Relaxed structures from a DFT study of an adatom of Ag on free-standing monolayer phosphorene

They can include metastable forms and reference structures, such as a clean host or a free molecule. Learned potentials proposed many of the starting structures, and made any amorphous part.

A slab (AgP144, charge -1), relaxed in HSE06:
145
Lattice="19.7035 0 0 0 27.4992 0 0 0 18" pbc="T T F"
P 1.613 25.623 7.14
P 18.09 25.622 7.139
P 0 27.098 7.104
P 1.627 2.705 7.223
P 4.912 2.69 7.237
P 8.208 2.69 7.239
P 11.496 2.689 7.239
P 14.792 2.69 7.238
P 18.076 2.705 7.224
P 0 4.183 7.24
P 3.278 4.165 7.225
P 6.559 4.152 7.242
P 9.852 4.157 7.237
P 13.145 4.151 7.243
P 16.425 4.165 7.226
P 1.636 7.271 7.212
P 4.923 7.274 7.216
P 8.207 7.272 7.22
P 11.497 7.271 7.221
P 14.781 7.274 7.217
P 18.068 7.271 7.213
P 0 8.746 7.206
P 3.278 8.738 7.207
P 6.566 8.742 7.209
P 9.852 8.738 7.21
P 13.138 8.742 7.21
P 16.426 8.738 7.208
P 1.638 11.865 7.185
P 4.922 11.867 7.187
P 8.209 11.867 7.19
P 11.495 11.867 7.19
P 14.781 11.867 7.187
P 18.065 11.865 7.185
P 0 13.337 7.179
P 3.279 13.335 7.182
P 6.566 13.335 7.184
P 9.852 13.336 7.186
P 13.138 13.335 7.184
P 16.424 13.335 7.182
P 1.64 16.462 7.186
P 4.921 16.467 7.191
P 8.21 16.465 7.192
P 11.493 16.465 7.192
P 14.782 16.467 7.191
P 18.064 16.462 7.186
P 0 17.932 7.183
P 3.279 17.935 7.193
P 6.566 17.933 7.199
P 9.852 17.936 7.201
P 13.138 17.933 7.199
P 16.425 17.934 7.193
P 1.646 21.039 7.203
P 18.058 21.038 7.202
P 4.916 21.061 7.218
P 8.206 21.052 7.224
P 11.497 21.052 7.224
P 14.788 21.061 7.217
P 0 22.496 7.151
P 3.267 22.528 7.237
P 6.563 22.52 7.231
P 9.852 22.52 7.228
P 13.14 22.52 7.23
P 16.437 22.528 7.236
P 4.904 25.622 7.215
P 8.208 25.616 7.226
P 11.496 25.617 7.226
P 14.8 25.622 7.216
P 3.256 27.089 7.19
P 6.558 27.079 7.223
P 9.852 27.088 7.228
P 13.146 27.08 7.224
P 16.448 27.089 7.191
P 3.262 0.371 9.299
P 6.556 0.396 9.305
P 9.852 0.397 9.31
P 13.147 0.396 9.306
P 16.443 0.37 9.301
P 0 0.498 9.258
P 4.9 1.848 9.316
P 14.804 1.848 9.318
P 1.677 1.909 9.33
P 8.203 1.862 9.313
P 11.5 1.862 9.314
P 18.027 1.909 9.331
P 0 5.003 9.336
P 3.279 4.99 9.311
P 6.561 4.991 9.315
P 9.852 4.991 9.309
P 13.142 4.991 9.316
P 16.425 4.99 9.313
P 1.644 6.466 9.308
P 4.919 6.46 9.302
P 8.206 6.457 9.302
P 11.497 6.457 9.303
P 14.785 6.46 9.303
P 18.059 6.466 9.308
P 0 9.582 9.286
P 3.282 9.581 9.283
P 6.564 9.582 9.281
P 9.852 9.582 9.279
P 13.14 9.582 9.281
P 16.422 9.581 9.284
P 1.641 11.05 9.273
P 8.208 11.049 9.27
P 11.496 11.049 9.27
P 18.063 11.05 9.273
P 4.922 11.051 9.271
P 14.782 11.051 9.271
P 0 14.164 9.264
P 3.281 14.163 9.263
P 6.564 14.162 9.261
P 9.852 14.164 9.263
P 13.14 14.162 9.261
P 16.423 14.163 9.263
P 1.641 15.632 9.269
P 4.922 15.632 9.267
P 8.207 15.629 9.265
P 11.496 15.63 9.265
P 14.781 15.632 9.267
P 18.063 15.632 9.269
P 0 18.745 9.278
P 3.278 18.747 9.282
P 6.559 18.75 9.282
P 9.852 18.746 9.284
P 13.145 18.75 9.281
P 16.425 18.748 9.281
P 1.636 20.215 9.296
P 4.918 20.219 9.292
P 8.207 20.213 9.295
P 11.497 20.213 9.294
P 14.786 20.22 9.29
P 18.067 20.215 9.296
P 0 23.302 9.267
P 3.285 23.325 9.334
P 6.552 23.349 9.31
P 9.852 23.336 9.307
P 13.151 23.348 9.309
P 16.419 23.323 9.333
P 1.619 24.789 9.278
P 4.908 24.819 9.306
P 8.207 24.804 9.307
P 11.498 24.804 9.307
P 14.795 24.817 9.306
P 18.084 24.787 9.277
Ag 19.701 26.133 10.896

A slab (AgP144, charge -2, net moment 1 μB), relaxed in r2SCAN+rVV10:
145
Lattice="19.7268 0 0 0 27.5215 0 0 0 18" pbc="T T F"
P 0 27.103 7.145
P 1.641 2.725 7.201
P 4.926 2.704 7.21
P 8.219 2.7 7.21
P 11.508 2.7 7.21
P 14.801 2.704 7.209
P 18.086 2.725 7.201
P 0 4.197 7.202
P 3.295 4.187 7.192
P 6.574 4.168 7.205
P 9.864 4.169 7.201
P 13.153 4.168 7.205
P 16.433 4.188 7.192
P 1.643 7.315 7.212
P 4.935 7.313 7.215
P 8.22 7.311 7.215
P 11.508 7.311 7.215
P 14.793 7.313 7.215
P 18.085 7.315 7.212
P 0 8.786 7.23
P 3.29 8.781 7.233
P 6.579 8.782 7.233
P 9.864 8.778 7.233
P 13.149 8.782 7.233
P 16.438 8.781 7.233
P 1.623 25.632 7.219
P 18.104 25.632 7.22
P 3.271 27.097 7.228
P 6.571 27.094 7.24
P 9.864 27.093 7.238
P 13.157 27.094 7.239
P 16.456 27.097 7.228
P 1.644 11.903 7.28
P 4.934 11.903 7.281
P 8.22 11.903 7.28
P 11.507 11.903 7.28
P 14.793 11.903 7.282
P 18.083 11.904 7.28
P 0 13.371 7.302
P 3.29 13.37 7.303
P 6.578 13.371 7.305
P 9.864 13.37 7.302
P 13.15 13.371 7.304
P 16.438 13.37 7.304
P 1.646 16.478 7.337
P 4.936 16.479 7.341
P 8.22 16.481 7.341
P 11.507 16.481 7.34
P 14.791 16.479 7.341
P 18.082 16.478 7.337
P 0 17.943 7.339
P 3.291 17.944 7.346
P 6.577 17.949 7.35
P 9.864 17.946 7.348
P 13.15 17.949 7.349
P 16.437 17.944 7.346
P 1.654 21.036 7.322
P 18.073 21.036 7.323
P 4.936 21.051 7.338
P 8.218 21.053 7.338
P 11.509 21.053 7.338
P 14.792 21.051 7.338
P 0 22.492 7.264
P 3.285 22.517 7.329
P 6.575 22.522 7.323
P 9.864 22.517 7.322
P 13.152 22.522 7.323
P 16.442 22.517 7.33
P 4.92 25.63 7.266
P 8.218 25.626 7.264
P 11.51 25.626 7.264
P 14.807 25.63 7.266
P 3.273 0.416 9.328
P 6.574 0.423 9.329
P 9.864 0.423 9.333
P 13.153 0.424 9.329
P 16.454 0.416 9.328
P 0 0.544 9.268
P 4.922 1.882 9.318
P 8.22 1.89 9.32
P 11.508 1.891 9.319
P 14.805 1.882 9.317
P 1.681 1.951 9.327
P 18.046 1.951 9.326
P 0 5.012 9.311
P 3.289 5.006 9.297
P 6.576 5 9.305
P 9.864 4.997 9.305
P 13.151 4.999 9.304
P 16.439 5.006 9.297
P 1.647 6.475 9.309
P 4.934 6.469 9.309
P 8.222 6.465 9.311
P 11.506 6.464 9.311
P 14.793 6.469 9.309
P 18.08 6.475 9.309
P 0 9.577 9.345
P 3.289 9.577 9.345
P 6.579 9.578 9.347
P 9.864 9.574 9.349
P 13.148 9.578 9.347
P 16.438 9.577 9.345
P 1.645 11.044 9.367
P 4.934 11.044 9.369
P 8.223 11.045 9.371
P 11.504 11.045 9.371
P 14.794 11.044 9.369
P 18.083 11.044 9.368
P 0 14.168 9.415
P 3.289 14.168 9.415
P 6.579 14.167 9.419
P 9.864 14.164 9.419
P 13.148 14.167 9.418
P 16.439 14.168 9.416
P 1.644 15.636 9.432
P 4.934 15.635 9.434
P 8.223 15.635 9.437
P 11.504 15.636 9.436
P 14.793 15.635 9.434
P 18.083 15.636 9.432
P 0 18.769 9.443
P 3.287 18.772 9.447
P 16.44 18.771 9.447
P 1.642 20.239 9.438
P 4.933 20.24 9.443
P 8.22 20.243 9.447
P 11.507 20.243 9.447
P 14.795 20.239 9.443
P 18.086 20.239 9.438
P 0 23.322 9.372
P 3.298 23.361 9.427
P 6.573 23.381 9.411
P 9.864 23.378 9.414
P 13.155 23.381 9.411
P 16.429 23.362 9.427
P 1.623 24.814 9.366
P 4.925 24.85 9.385
P 8.22 24.847 9.384
P 11.507 24.847 9.384
P 14.802 24.85 9.385
P 18.104 24.815 9.367
P 6.578 18.772 9.452
P 9.864 18.774 9.453
P 13.15 18.771 9.451
Ag 0.001 26.219 10.855

A slab (AgP144, charge -2, net moment 1 μB), relaxed in r2SCAN+rVV10:
145
Lattice="19.7268 0 0 0 27.5215 0 0 0 18" pbc="T T F"
P 1.641 2.713 7.202
P 4.927 2.692 7.21
P 8.22 2.689 7.211
P 11.508 2.689 7.212
P 14.801 2.692 7.213
P 18.086 2.713 7.203
P 0 4.184 7.193
P 3.294 4.175 7.183
P 6.575 4.156 7.196
P 9.864 4.156 7.193
P 13.153 4.155 7.198
P 16.433 4.175 7.185
P 1.643 7.297 7.169
P 4.935 7.295 7.172
P 8.22 7.293 7.173
P 11.508 7.293 7.173
P 14.793 7.295 7.173
P 18.085 7.297 7.17
P 0 8.768 7.17
P 3.29 8.763 7.172
P 6.579 8.764 7.172
P 9.864 8.761 7.173
P 13.149 8.764 7.173
P 16.438 8.763 7.173
P 1.644 11.895 7.191
P 4.934 11.894 7.192
P 8.22 11.894 7.191
P 11.507 11.894 7.191
P 14.793 11.895 7.193
P 18.083 11.895 7.191
P 0 13.363 7.207
P 3.289 13.362 7.208
P 6.578 13.363 7.209
P 9.864 13.362 7.207
P 13.15 13.363 7.21
P 16.438 13.362 7.21
P 1.646 16.48 7.248
P 18.082 16.48 7.248
P 0 22.502 7.235
P 1.623 25.633 7.218
P 18.104 25.633 7.218
P 0 27.104 7.15
P 3.271 27.097 7.233
P 6.571 27.095 7.245
P 9.864 27.094 7.245
P 13.156 27.095 7.247
P 16.456 27.097 7.235
P 4.936 16.482 7.251
P 8.22 16.483 7.25
P 11.507 16.483 7.251
P 14.791 16.482 7.252
P 0 17.946 7.259
P 3.291 17.948 7.266
P 9.864 17.949 7.268
P 16.437 17.948 7.267
P 6.578 17.953 7.269
P 13.15 17.953 7.27
P 1.654 21.045 7.275
P 18.074 21.045 7.274
P 4.936 21.059 7.29
P 8.218 21.062 7.29
P 11.509 21.062 7.291
P 14.792 21.059 7.29
P 3.285 22.526 7.3
P 6.576 22.531 7.293
P 9.864 22.525 7.293
P 13.152 22.531 7.294
P 16.442 22.526 7.3
P 4.92 25.631 7.263
P 8.218 25.627 7.263
P 11.51 25.627 7.264
P 14.807 25.632 7.265
P 3.274 0.412 9.334
P 6.574 0.42 9.336
P 9.863 0.42 9.341
P 13.153 0.42 9.338
P 16.454 0.412 9.336
P 0.001 0.54 9.275
P 1.681 1.948 9.331
P 4.923 1.88 9.322
P 8.22 1.888 9.324
P 11.508 1.888 9.325
P 14.805 1.879 9.324
P 18.047 1.947 9.333
P 0 5.019 9.295
P 3.289 5.013 9.28
P 6.576 5.006 9.288
P 9.864 5.004 9.289
P 13.151 5.007 9.29
P 16.439 5.013 9.282
P 1.647 6.482 9.277
P 4.934 6.476 9.276
P 8.221 6.472 9.279
P 11.505 6.472 9.28
P 14.793 6.477 9.277
P 18.081 6.482 9.277
P 0 9.583 9.276
P 3.289 9.583 9.275
P 6.579 9.584 9.277
P 9.864 9.581 9.28
P 13.148 9.584 9.277
P 16.438 9.583 9.276
P 1.645 11.049 9.284
P 4.934 11.049 9.285
P 14.794 11.049 9.286
P 18.083 11.049 9.285
P 8.223 11.051 9.287
P 11.504 11.051 9.288
P 0.001 14.163 9.32
P 3.289 14.163 9.32
P 6.579 14.162 9.322
P 9.864 14.159 9.323
P 13.148 14.162 9.323
P 16.439 14.163 9.321
P 1.644 15.63 9.339
P 4.934 15.629 9.34
P 8.223 15.629 9.343
P 11.504 15.629 9.343
P 14.793 15.629 9.341
P 18.083 15.63 9.339
P 0 18.753 9.37
P 3.287 18.757 9.374
P 6.578 18.756 9.379
P 9.864 18.758 9.381
P 13.15 18.756 9.38
P 16.44 18.757 9.375
P 1.642 20.223 9.381
P 4.933 20.224 9.386
P 8.221 20.227 9.39
P 11.507 20.227 9.39
P 14.795 20.224 9.387
P 18.086 20.224 9.381
P 0.001 23.308 9.353
P 3.298 23.347 9.406
P 16.429 23.347 9.406
P 6.573 23.366 9.39
P 9.864 23.363 9.394
P 13.155 23.366 9.391
P 1.623 24.802 9.36
P 4.926 24.836 9.377
P 8.22 24.832 9.378
P 11.507 24.832 9.379
P 14.802 24.835 9.379
P 18.104 24.801 9.36
Ag 0 26.205 10.85

A slab (AgP144, charge +1), relaxed in HSE06:
145
Lattice="19.7035 0 0 0 27.4992 0 0 0 18" pbc="T T F"
P 1.675 20.983 7.241
P 18.029 20.983 7.241
P 0 22.421 7.186
P 1.65 2.751 7.328
P 18.054 2.75 7.328
P 0 4.215 7.334
P 3.304 4.206 7.333
P 16.4 4.206 7.333
P 1.644 7.298 7.341
P 4.93 7.291 7.346
P 8.211 7.284 7.349
P 11.493 7.284 7.349
P 14.774 7.291 7.346
P 18.06 7.298 7.341
P 0 8.766 7.331
P 3.29 8.762 7.334
P 6.573 8.758 7.339
P 9.852 8.753 7.341
P 13.13 8.758 7.339
P 16.414 8.762 7.334
P 1.644 11.861 7.315
P 4.929 11.861 7.318
P 8.212 11.861 7.32
P 11.492 11.861 7.32
P 14.774 11.861 7.318
P 18.06 11.861 7.315
P 0 13.329 7.301
P 3.287 13.329 7.303
P 6.571 13.33 7.307
P 9.852 13.331 7.308
P 13.133 13.33 7.307
P 16.417 13.329 7.303
P 1.648 16.432 7.271
P 4.935 16.438 7.28
P 8.213 16.449 7.286
P 11.49 16.449 7.286
P 14.768 16.438 7.28
P 18.056 16.432 7.271
P 0 17.896 7.263
P 3.29 17.903 7.271
P 6.57 17.916 7.281
P 9.852 17.922 7.285
P 13.133 17.916 7.281
P 16.413 17.903 7.271
P 4.939 21.043 7.289
P 14.765 21.043 7.289
P 8.213 21.053 7.3
P 11.491 21.053 7.3
P 3.283 22.495 7.299
P 6.572 22.523 7.317
P 9.852 22.525 7.319
P 13.132 22.523 7.316
P 16.421 22.495 7.299
P 1.643 25.635 7.341
P 4.923 25.626 7.347
P 8.209 25.625 7.346
P 11.495 25.625 7.346
P 14.781 25.626 7.347
P 18.061 25.635 7.341
P 0 27.101 7.312
P 4.928 2.714 7.352
P 8.211 2.7 7.36
P 11.492 2.7 7.36
P 14.776 2.714 7.352
P 6.575 4.176 7.354
P 9.852 4.171 7.356
P 13.128 4.176 7.353
P 3.285 27.1 7.364
P 6.566 27.096 7.355
P 9.852 27.096 7.353
P 13.137 27.096 7.354
P 16.419 27.099 7.364
P 0 0.567 9.333
P 0 18.715 9.338
P 3.288 18.723 9.348
P 16.415 18.723 9.348
P 1.641 20.183 9.326
P 18.063 20.183 9.326
P 0 23.162 9.277
P 3.282 0.439 9.436
P 6.567 0.413 9.436
P 9.852 0.407 9.436
P 13.137 0.413 9.435
P 16.421 0.438 9.435
P 4.936 1.897 9.436
P 8.212 1.881 9.44
P 11.492 1.881 9.44
P 14.768 1.897 9.436
P 1.684 1.961 9.418
P 18.019 1.961 9.418
P 0 5.023 9.415
P 3.286 5.016 9.415
P 6.569 5.002 9.431
P 9.852 4.998 9.433
P 13.135 5.002 9.43
P 16.418 5.016 9.415
P 1.646 6.488 9.422
P 4.932 6.479 9.427
P 8.212 6.47 9.43
P 11.492 6.47 9.43
P 14.771 6.479 9.427
P 18.058 6.488 9.422
P 0 9.592 9.406
P 3.285 9.59 9.409
P 6.569 9.588 9.413
P 9.852 9.586 9.415
P 13.134 9.588 9.413
P 16.418 9.59 9.409
P 1.643 11.06 9.4
P 4.928 11.059 9.402
P 8.211 11.057 9.405
P 11.492 11.057 9.405
P 14.776 11.059 9.402
P 18.061 11.06 9.4
P 0 14.165 9.372
P 3.286 14.165 9.374
P 6.571 14.166 9.379
P 9.852 14.168 9.38
P 13.133 14.166 9.379
P 16.418 14.165 9.374
P 1.643 15.633 9.356
P 4.928 15.633 9.364
P 8.21 15.637 9.369
P 11.493 15.637 9.369
P 14.775 15.633 9.364
P 18.061 15.633 9.356
P 6.571 18.736 9.36
P 9.852 18.742 9.365
P 13.133 18.736 9.36
P 4.925 20.199 9.359
P 8.209 20.21 9.37
P 11.495 20.21 9.37
P 14.779 20.199 9.359
P 3.31 23.276 9.406
P 6.572 23.317 9.407
P 9.852 23.322 9.408
P 13.132 23.317 9.407
P 16.394 23.276 9.405
P 1.599 24.664 9.359
P 18.105 24.664 9.359
P 4.923 24.783 9.418
P 8.21 24.794 9.421
P 11.494 24.794 9.421
P 14.78 24.783 9.417
Ag 0.001 26.125 10.814

A slab (AgP144, net moment 1 μB), relaxed in HSE06:
145
Lattice="19.7035 0 0 0 27.4992 0 0 0 18" pbc="T T F"
P 3.285 8.748 7.144
P 6.57 8.748 7.147
P 9.852 8.744 7.149
P 13.134 8.748 7.147
P 16.419 8.748 7.144
P 0 8.753 7.141
P 1.642 11.872 7.139
P 4.927 11.872 7.142
P 8.211 11.872 7.145
P 11.493 11.872 7.145
P 14.777 11.872 7.142
P 18.062 11.872 7.139
P 0 13.342 7.144
P 3.284 13.341 7.146
P 6.569 13.342 7.149
P 13.135 13.342 7.149
P 16.42 13.341 7.146
P 0 27.089 7.147
P 1.638 2.709 7.189
P 4.921 2.688 7.2
P 8.21 2.683 7.204
P 11.494 2.683 7.203
P 14.783 2.688 7.2
P 18.065 2.709 7.189
P 0 4.182 7.181
P 3.29 4.17 7.173
P 6.567 4.151 7.189
P 9.852 4.152 7.188
P 13.137 4.151 7.189
P 16.414 4.17 7.173
P 1.641 7.281 7.15
P 4.928 7.279 7.154
P 8.21 7.275 7.158
P 11.494 7.275 7.158
P 14.776 7.279 7.154
P 18.063 7.281 7.15
P 9.852 13.342 7.151
P 1.644 16.459 7.168
P 4.928 16.463 7.173
P 8.212 16.464 7.177
P 11.492 16.464 7.177
P 14.776 16.463 7.174
P 18.06 16.459 7.168
P 0 17.926 7.178
P 3.285 17.93 7.185
P 6.569 17.933 7.192
P 9.852 17.935 7.194
P 13.135 17.933 7.192
P 16.419 17.93 7.186
P 1.655 21.022 7.203
P 4.927 21.047 7.22
P 8.209 21.048 7.227
P 11.494 21.048 7.227
P 14.777 21.047 7.22
P 18.049 21.022 7.203
P 0 22.476 7.164
P 3.277 22.512 7.24
P 6.567 22.516 7.237
P 9.852 22.516 7.238
P 13.137 22.516 7.237
P 16.426 22.512 7.24
P 1.624 25.618 7.19
P 4.913 25.612 7.228
P 8.209 25.609 7.232
P 11.495 25.609 7.232
P 14.791 25.612 7.228
P 18.08 25.618 7.19
P 3.269 27.081 7.208
P 6.563 27.075 7.222
P 9.852 27.08 7.225
P 13.141 27.075 7.222
P 16.434 27.081 7.208
P 0 0.526 9.233
P 3.284 5.006 9.246
P 16.42 5.006 9.246
P 1.645 6.479 9.238
P 4.926 6.473 9.239
P 8.21 6.467 9.242
P 11.494 6.467 9.242
P 14.778 6.473 9.239
P 18.059 6.479 9.238
P 0 9.579 9.218
P 3.284 9.579 9.219
P 6.567 9.578 9.221
P 9.852 9.577 9.223
P 13.136 9.578 9.221
P 16.42 9.579 9.219
P 1.642 11.047 9.216
P 4.926 11.047 9.218
P 8.21 11.046 9.22
P 11.494 11.046 9.22
P 14.778 11.047 9.218
P 18.062 11.047 9.217
P 0 14.152 9.227
P 3.284 14.152 9.229
P 6.567 14.151 9.231
P 9.852 14.152 9.233
P 13.136 14.151 9.231
P 16.42 14.152 9.229
P 1.642 15.62 9.239
P 4.926 15.62 9.242
P 8.21 15.62 9.245
P 11.494 15.62 9.245
P 14.778 15.62 9.243
P 18.062 15.62 9.239
P 3.273 0.405 9.29
P 6.563 0.41 9.295
P 9.852 0.41 9.298
P 13.141 0.41 9.295
P 16.431 0.405 9.29
P 1.679 1.936 9.291
P 4.917 1.875 9.286
P 8.208 1.879 9.288
P 11.496 1.879 9.288
P 14.787 1.875 9.286
P 18.024 1.937 9.291
P 0 5.014 9.256
P 6.565 5 9.256
P 9.852 4.998 9.255
P 13.139 5 9.256
P 0 18.727 9.267
P 3.284 18.73 9.272
P 6.566 18.735 9.278
P 9.852 18.736 9.28
P 13.138 18.735 9.278
P 16.42 18.731 9.273
P 1.639 20.197 9.282
P 4.923 20.203 9.288
P 8.208 20.204 9.295
P 11.495 20.205 9.295
P 14.781 20.203 9.289
P 18.065 20.197 9.282
P 0 23.271 9.26
P 3.295 23.31 9.332
P 6.561 23.336 9.317
P 9.852 23.33 9.317
P 13.143 23.336 9.317
P 16.409 23.31 9.332
P 1.62 24.76 9.287
P 4.917 24.806 9.314
P 8.208 24.801 9.314
P 11.495 24.801 9.314
P 14.787 24.806 9.314
P 18.084 24.76 9.287
Ag 0 26.159 10.861

A slab (AgP144, charge +1), relaxed in rev-vdW-DF2:
145
Lattice="19.8523 0 0 0 27.2467 0 0 0 18" pbc="T T F"
P 1.657 7.201 7.23
P 4.969 7.195 7.233
P 8.273 7.187 7.235
P 11.579 7.187 7.235
P 14.883 7.195 7.233
P 18.196 7.201 7.23
P 0 8.694 7.2
P 3.315 8.691 7.205
P 6.624 8.687 7.21
P 9.926 8.681 7.214
P 13.228 8.687 7.21
P 16.537 8.691 7.205
P 1.657 11.739 7.186
P 4.967 11.739 7.188
P 8.275 11.739 7.191
P 11.578 11.739 7.191
P 14.885 11.739 7.188
P 18.196 11.739 7.186
P 0 13.232 7.183
P 3.312 13.233 7.185
P 6.621 13.234 7.19
P 9.926 13.235 7.19
P 13.231 13.234 7.19
P 16.54 13.233 7.185
P 1.661 16.279 7.193
P 4.975 16.283 7.204
P 8.276 16.295 7.212
P 11.577 16.295 7.212
P 14.878 16.283 7.204
P 18.192 16.279 7.193
P 0 17.769 7.217
P 3.318 17.772 7.223
P 6.621 17.787 7.234
P 9.926 17.792 7.238
P 13.232 17.787 7.234
P 16.535 17.772 7.223
P 1.689 20.775 7.234
P 18.163 20.775 7.234
P 0 22.238 7.199
P 8.273 2.634 7.323
P 11.579 2.634 7.322
P 1.665 2.692 7.291
P 4.965 2.65 7.313
P 14.888 2.65 7.313
P 18.187 2.691 7.291
P 6.626 4.134 7.286
P 9.926 4.128 7.289
P 13.227 4.134 7.286
P 0 4.178 7.261
P 3.332 4.17 7.258
P 16.52 4.17 7.258
P 4.977 20.838 7.285
P 14.875 20.838 7.285
P 8.275 20.851 7.297
P 11.577 20.851 7.297
P 3.308 22.313 7.314
P 6.621 22.343 7.332
P 9.926 22.347 7.333
P 13.232 22.343 7.332
P 16.545 22.313 7.314
P 0 26.863 7.319
P 1.652 25.37 7.369
P 4.956 25.363 7.37
P 8.27 25.362 7.364
P 11.583 25.362 7.364
P 14.897 25.363 7.37
P 18.201 25.37 7.369
P 3.304 26.859 7.378
P 6.613 26.856 7.362
P 9.926 26.856 7.359
P 13.239 26.856 7.362
P 16.549 26.859 7.378
P 0 9.485 9.319
P 3.311 9.484 9.323
P 6.62 9.482 9.329
P 9.926 9.479 9.332
P 13.233 9.482 9.329
P 16.542 9.484 9.323
P 1.656 10.976 9.315
P 4.966 10.975 9.318
P 8.274 10.974 9.321
P 11.578 10.974 9.321
P 14.887 10.975 9.318
P 18.197 10.976 9.315
P 0 14 9.31
P 3.311 14 9.313
P 6.621 13.999 9.319
P 9.926 14.003 9.32
P 13.232 13.999 9.319
P 16.542 14 9.313
P 1.655 15.491 9.314
P 4.966 15.491 9.323
P 8.273 15.495 9.329
P 11.58 15.495 9.329
P 14.886 15.491 9.323
P 18.197 15.491 9.314
P 0 22.901 9.344
P 0 0.593 9.371
P 1.703 1.996 9.444
P 18.149 1.996 9.444
P 9.926 4.949 9.399
P 0 4.976 9.375
P 3.313 4.97 9.375
P 6.619 4.953 9.397
P 13.234 4.953 9.397
P 16.54 4.97 9.375
P 8.274 6.444 9.374
P 11.578 6.444 9.374
P 1.659 6.463 9.368
P 4.972 6.456 9.372
P 14.881 6.456 9.372
P 18.194 6.463 9.368
P 0 18.505 9.353
P 3.315 18.51 9.362
P 6.622 18.525 9.374
P 9.926 18.532 9.378
P 13.231 18.525 9.374
P 16.538 18.51 9.362
P 1.655 19.996 9.357
P 4.963 20.012 9.392
P 8.271 20.025 9.405
P 11.581 20.025 9.405
P 14.89 20.012 9.392
P 18.197 19.996 9.357
P 1.608 24.43 9.438
P 18.245 24.43 9.438
P 3.304 0.436 9.487
P 6.615 0.405 9.482
P 9.926 0.397 9.482
P 13.238 0.405 9.482
P 16.548 0.436 9.487
P 4.973 1.916 9.461
P 8.274 1.897 9.464
P 11.579 1.897 9.464
P 14.88 1.916 9.461
P 3.341 23.027 9.476
P 16.512 23.027 9.476
P 6.622 23.078 9.475
P 9.926 23.085 9.475
P 13.231 23.078 9.475
P 4.959 24.568 9.491
P 8.271 24.582 9.49
P 11.582 24.582 9.49
P 14.894 24.568 9.491
Ag 0.001 25.9 10.817

A slab (AgP144, net moment 1 μB), relaxed in rev-vdW-DF2:
145
Lattice="19.8523 0 0 0 27.2467 0 0 0 18" pbc="T T F"
P 1.654 11.741 7.147
P 18.198 11.741 7.147
P 0 13.235 7.147
P 1.656 2.674 7.233
P 18.196 2.674 7.233
P 6.618 4.128 7.239
P 9.926 4.128 7.24
P 13.234 4.128 7.238
P 0 4.166 7.219
P 3.321 4.156 7.212
P 16.531 4.156 7.211
P 1.653 7.194 7.18
P 4.966 7.192 7.187
P 8.271 7.185 7.194
P 11.581 7.185 7.193
P 14.886 7.192 7.186
P 18.2 7.194 7.18
P 0 8.69 7.161
P 3.31 8.684 7.166
P 6.622 8.684 7.173
P 9.926 8.677 7.176
P 13.231 8.684 7.172
P 16.542 8.684 7.166
P 4.964 11.742 7.152
P 8.273 11.741 7.157
P 11.579 11.741 7.157
P 14.888 11.742 7.152
P 3.309 13.235 7.15
P 6.619 13.235 7.157
P 9.926 13.237 7.159
P 13.233 13.235 7.157
P 16.544 13.235 7.15
P 1.657 16.288 7.166
P 4.968 16.292 7.175
P 8.275 16.298 7.182
P 11.578 16.298 7.182
P 14.884 16.292 7.175
P 18.196 16.288 7.166
P 0 17.78 7.18
P 3.312 17.782 7.188
P 6.619 17.79 7.2
P 9.926 17.794 7.205
P 13.234 17.79 7.2
P 16.541 17.782 7.188
P 1.675 20.802 7.211
P 4.967 20.845 7.242
P 14.885 20.845 7.242
P 18.177 20.802 7.211
P 0 22.274 7.171
P 0 26.863 7.205
P 4.958 2.644 7.255
P 8.272 2.634 7.264
P 11.58 2.634 7.264
P 14.894 2.644 7.255
P 8.272 20.848 7.255
P 11.58 20.848 7.255
P 3.301 22.327 7.272
P 6.618 22.339 7.278
P 9.926 22.342 7.279
P 13.235 22.339 7.278
P 16.551 22.327 7.271
P 1.639 25.367 7.254
P 4.948 25.363 7.292
P 8.27 25.36 7.295
P 11.582 25.36 7.295
P 14.904 25.362 7.292
P 18.213 25.367 7.253
P 3.293 26.856 7.278
P 6.61 26.85 7.289
P 9.926 26.855 7.292
P 13.242 26.85 7.289
P 16.56 26.856 7.278
P 0 0.552 9.317
P 0 4.961 9.344
P 3.308 4.954 9.334
P 16.544 4.954 9.333
P 1.657 6.449 9.321
P 4.964 6.443 9.325
P 8.271 6.434 9.33
P 11.582 6.434 9.33
P 14.889 6.442 9.325
P 18.195 6.449 9.321
P 0 9.479 9.286
P 3.308 9.478 9.288
P 6.616 9.478 9.292
P 9.926 9.476 9.294
P 13.236 9.478 9.292
P 16.544 9.478 9.288
P 1.654 10.97 9.279
P 4.962 10.971 9.281
P 8.272 10.969 9.285
P 11.58 10.969 9.285
P 14.891 10.97 9.281
P 18.198 10.97 9.279
P 0 14.003 9.279
P 3.308 14.003 9.282
P 6.617 14.003 9.286
P 9.926 14.005 9.289
P 13.235 14.003 9.286
P 16.545 14.003 9.281
P 1.654 15.495 9.289
P 4.962 15.495 9.294
P 8.271 15.496 9.299
P 11.582 15.496 9.299
P 14.89 15.495 9.294
P 18.199 15.495 9.289
P 0 18.523 9.322
P 3.309 18.528 9.328
P 6.615 18.538 9.338
P 9.926 18.54 9.343
P 13.237 18.538 9.338
P 16.543 18.528 9.328
P 1.652 20.016 9.34
P 18.2 20.016 9.339
P 0 22.977 9.322
P 3.294 0.398 9.408
P 6.61 0.394 9.411
P 9.926 0.391 9.415
P 13.243 0.394 9.41
P 16.558 0.398 9.407
P 4.955 1.888 9.398
P 8.269 1.885 9.401
P 11.583 1.886 9.401
P 14.897 1.888 9.397
P 1.699 1.965 9.39
P 18.153 1.965 9.39
P 6.613 4.944 9.351
P 9.926 4.941 9.352
P 13.239 4.944 9.351
P 4.958 20.027 9.355
P 8.269 20.032 9.367
P 11.583 20.032 9.367
P 14.894 20.027 9.355
P 3.327 23.054 9.426
P 6.611 23.095 9.415
P 9.926 23.092 9.415
P 13.241 23.095 9.415
P 16.525 23.054 9.425
P 1.619 24.498 9.38
P 18.233 24.498 9.38
P 4.952 24.587 9.422
P 8.269 24.588 9.423
P 11.583 24.588 9.423
P 14.901 24.587 9.422
Ag 19.85 25.909 10.853
